Relaxed structures from a DFT study of SiH2Cl2 adsorbed on Co/Si-terminated CoSi(100)

They can include metastable forms and reference structures, such as a clean host or a free molecule. Learned potentials proposed many of the starting structures, and made any amorphous part.

A slab (Cl2Co48H2Si49), relaxed in rev-vdW-DF2 with the first 48 atoms held:
101
Lattice="12.4992 0 0 -3.1248 9.3744 0 0 0 25" pbc="T T F"
Co 0 2.219 6
Co 6.25 2.219 6
Co 3.125 5.344 6
Co 9.374 5.344 6
Co 0 8.469 6
Co 6.25 8.469 6
Si 0.983 0 6.055
Si 7.232 0 6.055
Si 4.107 3.125 6.055
Si 10.357 3.125 6.055
Si 0.983 6.25 6.055
Si 7.232 6.25 6.055
Si 4.687 0.58 6.874
Si 10.937 0.58 6.874
Co 2.468 1.562 6.929
Co 8.718 1.562 6.929
Si 1.562 3.704 6.874
Si 7.812 3.704 6.874
Co -0.657 4.687 6.929
Co 5.593 4.687 6.929
Si -1.562 6.829 6.874
Si 4.687 6.829 6.874
Co 2.468 7.812 6.929
Co 8.718 7.812 6.929
Co 4.687 2.468 8.21
Co 10.937 2.468 8.21
Co 1.562 5.593 8.21
Co 7.812 5.593 8.21
Co -1.562 8.718 8.21
Co 4.687 8.718 8.21
Si 0.58 1.562 8.264
Si 6.829 1.562 8.264
Si 3.704 4.687 8.264
Si 9.954 4.687 8.264
Si 0.58 7.812 8.264
Si 6.829 7.812 8.264
Co 5.344 0 9.139
Co 11.594 0 9.139
Si 3.125 0.983 9.084
Si 9.374 0.983 9.084
Co 2.219 3.125 9.139
Co 8.469 3.125 9.139
Si 0 4.107 9.084
Si 6.25 4.107 9.084
Co -0.906 6.25 9.139
Co 5.344 6.25 9.139
Si 3.125 7.232 9.084
Si 9.374 7.232 9.084
Co 0.029 2.222 10.423
Co 6.265 2.217 10.425
Co 3.139 5.334 10.424
Co 9.381 5.34 10.411
Co 0.014 8.461 10.425
Co 6.26 8.478 10.43
Si 7.231 0.008 10.506
Si 4.113 3.116 10.498
Si 10.367 3.121 10.476
Si 0.986 6.251 10.495
Si 7.227 6.253 10.477
Si -2.136 9.37 10.489
Si 4.7 0.562 11.306
Si 10.947 0.57 11.302
Co 2.494 1.522 11.316
Co 8.724 1.567 11.348
Si 1.59 3.688 11.296
Si 7.816 3.692 11.322
Co -0.648 4.69 11.333
Co 5.609 4.661 11.313
Si -1.552 6.816 11.31
Si 4.687 6.819 11.306
Co 2.48 7.78 11.313
Co 8.725 7.796 11.292
Co 4.751 2.479 12.62
Co 11.007 2.479 12.578
Co 1.604 5.593 12.61
Co 7.848 5.631 12.585
Co -1.533 8.69 12.607
Co 4.725 8.736 12.619
Si 9.96 4.657 12.718
Si 0.622 1.518 12.843
Si 6.847 7.804 12.838
Si 6.88 1.551 12.909
Si 3.734 4.665 12.852
Si 0.589 7.749 12.888
Co 2.23 3.051 13.4
Si 0.119 4.005 13.445
Co 5.337 6.195 13.415
Si 9.405 7.199 13.447
Co 2.202 9.309 13.404
Co 8.457 9.327 13.422
Si 3.227 0.914 13.465
Si 9.477 0.95 13.48
Co 8.516 3.09 13.518
Si 6.35 4.082 13.467
Si 3.212 7.186 13.474
Co -0.934 6.087 13.607
H -0.426 6.644 14.932
Cl 9.197 3.808 15.645
Si -1.615 5.344 15.578
H 10.226 6.255 16.557
Cl -0.219 4.278 16.731

A slab (Cl2Co48H2Si49), relaxed in rev-vdW-DF2 with the first 48 atoms held:
101
Lattice="12.4992 0 0 -3.1248 9.3744 0 0 0 25" pbc="T T F"
Co 0 2.219 6
Co 6.25 2.219 6
Co 3.125 5.344 6
Co 9.374 5.344 6
Co 0 8.469 6
Co 6.25 8.469 6
Si 0.983 0 6.055
Si 7.232 0 6.055
Si 4.107 3.125 6.055
Si 10.357 3.125 6.055
Si 0.983 6.25 6.055
Si 7.232 6.25 6.055
Si 4.687 0.58 6.874
Si 10.937 0.58 6.874
Co 2.468 1.562 6.929
Co 8.718 1.562 6.929
Si 1.562 3.704 6.874
Si 7.812 3.704 6.874
Co -0.657 4.687 6.929
Co 5.593 4.687 6.929
Si -1.562 6.829 6.874
Si 4.687 6.829 6.874
Co 2.468 7.812 6.929
Co 8.718 7.812 6.929
Co 4.687 2.468 8.21
Co 10.937 2.468 8.21
Co 1.562 5.593 8.21
Co 7.812 5.593 8.21
Co -1.562 8.718 8.21
Co 4.687 8.718 8.21
Si 0.58 1.562 8.264
Si 6.829 1.562 8.264
Si 3.704 4.687 8.264
Si 9.954 4.687 8.264
Si 0.58 7.812 8.264
Si 6.829 7.812 8.264
Co 5.344 0 9.139
Co 11.594 0 9.139
Si 3.125 0.983 9.084
Si 9.374 0.983 9.084
Co 2.219 3.125 9.139
Co 8.469 3.125 9.139
Si 0 4.107 9.084
Si 6.25 4.107 9.084
Co -0.906 6.25 9.139
Co 5.344 6.25 9.139
Si 3.125 7.232 9.084
Si 9.374 7.232 9.084
Co 0.011 2.21 10.43
Co 6.263 2.231 10.431
Co 3.142 5.346 10.434
Co 9.388 5.34 10.426
Co 0.006 8.464 10.424
Co 6.266 8.462 10.421
Si 7.235 0.016 10.47
Si 4.114 3.129 10.499
Si 10.357 3.123 10.492
Si 0.98 6.246 10.491
Si 7.24 6.247 10.488
Si -2.143 9.367 10.497
Si 4.699 0.576 11.302
Si 10.94 0.566 11.304
Co 2.488 1.53 11.31
Co 8.73 1.543 11.299
Si 1.57 3.681 11.304
Si 7.819 3.699 11.312
Co -0.638 4.657 11.313
Si -1.554 6.817 11.307
Si 4.716 6.823 11.293
Co 2.446 7.832 11.319
Co 8.745 7.783 11.311
Co 5.6 4.689 11.36
Co 4.729 2.441 12.623
Co 10.969 2.483 12.61
Co 1.596 5.585 12.611
Co 7.852 5.617 12.613
Co -1.505 8.738 12.635
Co 4.718 8.733 12.561
Si 0.586 1.538 12.838
Si 6.867 1.536 12.848
Si 3.743 4.615 12.848
Si 9.977 4.665 12.846
Si 6.843 7.783 12.811
Si 0.604 7.785 12.866
Si 3.174 7.106 13.331
Co 2.211 3.046 13.426
Co 8.447 3.074 13.418
Co -0.918 6.19 13.41
Co 8.44 9.312 13.412
Si 3.2 0.925 13.461
Si 9.45 0.935 13.465
Si 0.083 4.049 13.476
Si 6.342 4.077 13.507
Co 5.295 6.201 13.513
Si 9.464 7.189 13.476
Co 2.316 9.23 13.598
H 5.025 0.42 14.939
Si 3.324 8.717 15.52
Cl 4.949 7.022 15.672
H 7.337 0.374 16.129
Cl 2.125 7.976 17.053

A slab (Cl2Co48H2Si49), relaxed in rev-vdW-DF2 with the first 48 atoms held:
101
Lattice="12.4992 0 0 -3.1248 9.3744 0 0 0 25" pbc="T T F"
Co 0 2.219 6
Co 6.25 2.219 6
Co 3.125 5.344 6
Co 9.374 5.344 6
Co 0 8.469 6
Co 6.25 8.469 6
Si 0.983 0 6.055
Si 7.232 0 6.055
Si 4.107 3.125 6.055
Si 10.357 3.125 6.055
Si 0.983 6.25 6.055
Si 7.232 6.25 6.055
Si 4.687 0.58 6.874
Si 10.937 0.58 6.874
Co 2.468 1.562 6.929
Co 8.718 1.562 6.929
Si 1.562 3.704 6.874
Si 7.812 3.704 6.874
Co -0.657 4.687 6.929
Co 5.593 4.687 6.929
Si -1.562 6.829 6.874
Si 4.687 6.829 6.874
Co 2.468 7.812 6.929
Co 8.718 7.812 6.929
Co 4.687 2.468 8.21
Co 10.937 2.468 8.21
Co 1.562 5.593 8.21
Co 7.812 5.593 8.21
Co -1.562 8.718 8.21
Co 4.687 8.718 8.21
Si 0.58 1.562 8.264
Si 6.829 1.562 8.264
Si 3.704 4.687 8.264
Si 9.954 4.687 8.264
Si 0.58 7.812 8.264
Si 6.829 7.812 8.264
Co 5.344 0 9.139
Co 11.594 0 9.139
Si 3.125 0.983 9.084
Si 9.374 0.983 9.084
Co 2.219 3.125 9.139
Co 8.469 3.125 9.139
Si 0 4.107 9.084
Si 6.25 4.107 9.084
Co -0.906 6.25 9.139
Co 5.344 6.25 9.139
Si 3.125 7.232 9.084
Si 9.374 7.232 9.084
Co 0.013 2.215 10.429
Co 6.261 2.211 10.418
Co 9.388 5.336 10.428
Co 3.134 5.358 10.434
Co 0.011 8.464 10.423
Co 6.267 8.465 10.425
Si 4.106 3.129 10.478
Si 10.359 3.127 10.491
Si 7.24 6.243 10.49
Si 0.981 6.256 10.506
Si -2.138 9.366 10.497
Si 4.114 9.37 10.481
Si 4.691 0.573 11.307
Si 10.961 0.564 11.292
Co 2.48 1.543 11.304
Co 8.739 1.544 11.313
Si 1.563 3.701 11.307
Si 7.834 3.687 11.324
Co -0.646 4.657 11.319
Co 5.602 4.665 11.289
Si -1.554 6.811 11.306
Si 4.702 6.82 11.302
Co 8.748 7.775 11.315
Co 2.465 7.828 11.364
Co 4.715 2.478 12.591
Co 10.979 2.482 12.61
Co 1.609 5.62 12.628
Co 7.849 5.596 12.614
Co -1.492 8.739 12.629
Co 4.736 8.728 12.599
Si 6.824 1.523 12.736
Si 0.606 1.55 12.845
Si 3.735 4.665 12.844
Si 6.869 7.774 12.844
Si 9.956 4.623 12.897
Si 0.622 7.795 12.873
Si 9.507 0.885 13.421
Co 2.207 3.075 13.42
Si 6.3 4.074 13.42
Co -0.918 6.192 13.403
Co 5.339 6.195 13.413
Co 8.483 9.305 13.393
Si 3.192 0.966 13.454
Co 8.41 2.967 13.501
Si 0.089 4.069 13.473
Si 3.244 7.164 13.475
Si 9.479 7.172 13.468
Co 2.281 9.307 13.601
H 1.756 8.744 14.906
Si 6.134 0.696 15.559
Cl 7.817 2.26 15.699
H 3.668 9.15 16.528
Cl 4.72 1.743 16.691
